Relaxed structures: Pnma LaInO3(100) on I4mm BaSrTi2O6(100) [perovskite (110)]

1 cell of LaInO3(100) on 1 of BaSrTi2O6(100), with [001] along [010]; the film is strained by −2.6% and −3.6% in the plane and +3.2% along its normal. The learned potential PET-MAD placed the film on the substrate, for up to three pairs of terminations. DFT then relaxed up to 6 Å on each side of the interface, with the rest of the substrate held and the rest of the film rigid, and the same atoms of each slab alone.

The interface (7 Ba, 14 In, 14 La, 84 O, 7 Sr and 14 Ti atoms), relaxed in r2SCAN+rVV10:
140
Lattice="5.5771 0 0 0 7.928 0 0 0 53.76" pbc="T T F"
O 1.207 2.054 6.876
O 4.337 5.779 6.876
Ba 5.574 7.88 7.798
O 2.77 7.865 7.921
Ti 2.512 1.963 8.037
O 2.804 3.895 8.035
Sr 5.548 3.917 8.047
Ti 3.041 5.895 8.044
O 1.213 5.858 9.23
O 4.341 1.905 9.251
O 1.497 1.866 9.526
O 4.062 5.955 9.531
Ti 5.515 1.982 10.761
Ba 2.774 3.931 10.802
O 5.566 3.871 10.757
Ti 0.052 5.98 10.758
O 0.016 7.843 10.769
Sr 2.796 7.917 10.793
O 1.398 1.908 12.164
O 4.179 1.908 12.164
O 1.391 5.872 12.171
O 4.186 5.872 12.171
Ti 2.788 1.984 13.562
O 2.788 3.88 13.562
Sr 0 3.954 13.562
Ti 2.788 5.948 13.562
O 2.788 7.844 13.562
Ba 0 7.895 13.562
O 1.398 1.908 14.959
O 4.179 1.908 14.959
O 1.391 5.872 14.952
O 4.186 5.872 14.952
Ti 0 1.984 16.35
O 0 3.88 16.35
Ba 2.788 3.931 16.35
Ti 0 5.948 16.35
O 0 7.844 16.35
Sr 2.788 7.918 16.35
O 1.398 1.908 17.741
O 4.179 1.908 17.741
O 1.391 5.872 17.748
O 4.186 5.872 17.748
Ti 2.788 1.984 19.139
O 2.788 3.88 19.139
Sr 0 3.954 19.139
Ti 2.788 5.948 19.139
O 2.788 7.844 19.139
Ba 0 7.895 19.139
O 1.39 1.919 20.514
O 1.386 5.862 20.508
O 4.181 5.892 20.545
O 4.17 1.889 20.551
Ti 0.001 1.972 21.917
Ba 2.803 3.928 21.922
O 5.558 3.875 21.905
Ti 0.005 5.965 21.923
O 0.053 7.847 21.929
Sr 2.783 7.907 21.932
O 1.436 1.959 23.267
O 1.426 5.836 23.269
O 4.232 1.871 23.359
O 4.229 5.928 23.363
Sr 0.004 3.921 24.522
O 2.658 7.865 24.642
Ti 2.748 1.913 24.725
Ti 2.749 5.933 24.726
O 3.072 3.897 24.758
Ba 5.544 7.882 24.765
O 1.304 2.277 25.91
O 1.313 5.54 25.913
O 3.877 1.668 26.346
O 3.885 6.139 26.342
La 2.746 3.909 27.284
O 0.641 7.872 27.437
In 0.044 1.905 27.627
In 0.047 5.912 27.628
O 5.057 3.907 27.812
La 2.9 7.872 27.914
O 1.758 2.376 28.844
O 1.758 5.439 28.845
O 4.525 1.475 29.441
O 4.524 6.342 29.44
La 0.144 3.907 30.263
O 2.18 7.872 30.317
In 2.818 1.919 30.665
In 2.818 5.897 30.666
O 3.468 3.908 30.937
La 5.512 7.872 31.019
O 1.073 2.373 31.85
O 1.072 5.442 31.85
O 3.87 1.478 32.518
O 3.867 6.336 32.521
La 2.721 3.908 33.322
O 0.677 7.872 33.414
In 0.032 1.926 33.713
In 0.032 5.89 33.711
O 4.963 3.908 34.009
La 2.92 7.872 34.101
O 1.77 2.375 34.904
O 1.773 5.44 34.905
O 4.558 1.478 35.585
O 4.561 6.336 35.588
La 0.131 3.908 36.389
O 2.174 7.872 36.48
In 2.819 1.925 36.779
In 2.819 5.89 36.778
O 3.465 3.908 37.075
La 5.508 7.872 37.168
O 1.08 2.374 37.971
O 1.079 5.441 37.972
O 3.87 1.478 38.651
O 3.867 6.336 38.654
La 2.721 3.908 39.455
O 0.677 7.872 39.547
In 0.032 1.926 39.846
In 0.032 5.89 39.844
O 4.963 3.908 40.142
La 2.92 7.872 40.234
O 1.77 2.375 41.038
O 1.773 5.44 41.038
O 4.558 1.478 41.718
O 4.561 6.336 41.721
La 0.125 3.908 42.478
O 2.196 7.871 42.672
In 2.831 1.939 42.926
In 2.832 5.877 42.926
O 3.467 3.908 43.262
La 5.473 7.872 43.345
O 1.028 2.323 44.008
O 1.03 5.487 44.012
O 3.9 1.465 44.799
O 3.9 6.352 44.8
La 2.749 3.909 45.713
In 0.104 2.037 45.902
In 0.106 5.779 45.904
O 0.395 7.87 45.911
La 2.752 7.872 46.341
O 4.948 3.909 46.389
O 1.943 2.077 46.892
O 1.942 5.738 46.893

The strained slab of Pnma LaInO3(100) alone (14 In, 14 La and 42 O atoms), relaxed in r2SCAN+rVV10:
70
Lattice="5.5771 0 0 0 7.928 0 0 0 33.6" pbc="T T F"
O 3.689 1.781 6.708
O 3.689 6.031 6.709
La 2.872 3.906 7.249
O 0.685 7.87 7.183
O 5.292 3.906 7.607
In 5.542 1.817 7.672
In 5.542 5.995 7.673
La 2.887 7.87 7.881
O 1.733 2.379 8.795
O 1.732 5.433 8.795
O 4.609 1.522 9.557
O 4.609 6.29 9.557
La 0.176 3.905 10.247
O 2.174 7.87 10.323
In 2.813 1.911 10.656
In 2.813 5.901 10.656
O 3.456 3.906 10.879
La 5.516 7.87 11.093
O 1.097 2.386 11.874
O 1.097 5.425 11.874
O 3.872 1.476 12.536
O 3.869 6.334 12.538
La 2.723 3.906 13.339
O 0.68 7.87 13.431
In 0.034 1.924 13.73
In 0.035 5.888 13.728
O 4.966 3.906 14.026
La 2.923 7.87 14.118
O 1.772 2.373 14.922
O 1.775 5.439 14.922
O 4.561 1.476 15.602
O 4.563 6.334 15.605
La 0.133 3.906 16.406
O 2.176 7.87 16.497
In 2.822 1.923 16.796
In 2.822 5.888 16.795
O 3.467 3.906 17.092
La 5.51 7.87 17.185
O 1.083 2.372 17.988
O 1.082 5.439 17.989
O 3.872 1.476 18.669
O 3.869 6.334 18.671
La 2.723 3.906 19.472
O 0.68 7.87 19.564
In 0.034 1.924 19.863
In 0.035 5.888 19.861
O 4.966 3.906 20.159
La 2.923 7.87 20.251
O 1.772 2.373 21.055
O 1.775 5.439 21.055
O 4.561 1.476 21.735
O 4.563 6.334 21.738
La 0.128 3.906 22.495
O 2.199 7.87 22.689
In 2.834 1.937 22.943
In 2.834 5.875 22.943
O 3.47 3.906 23.279
La 5.475 7.87 23.362
O 1.03 2.321 24.026
O 1.032 5.485 24.029
O 3.903 1.464 24.816
O 3.902 6.35 24.817
La 2.751 3.907 25.73
In 0.107 2.035 25.919
In 0.108 5.777 25.921
O 0.397 7.868 25.928
O 4.95 3.907 26.406
La 2.754 7.871 26.358
O 1.945 2.075 26.909
O 1.945 5.737 26.91
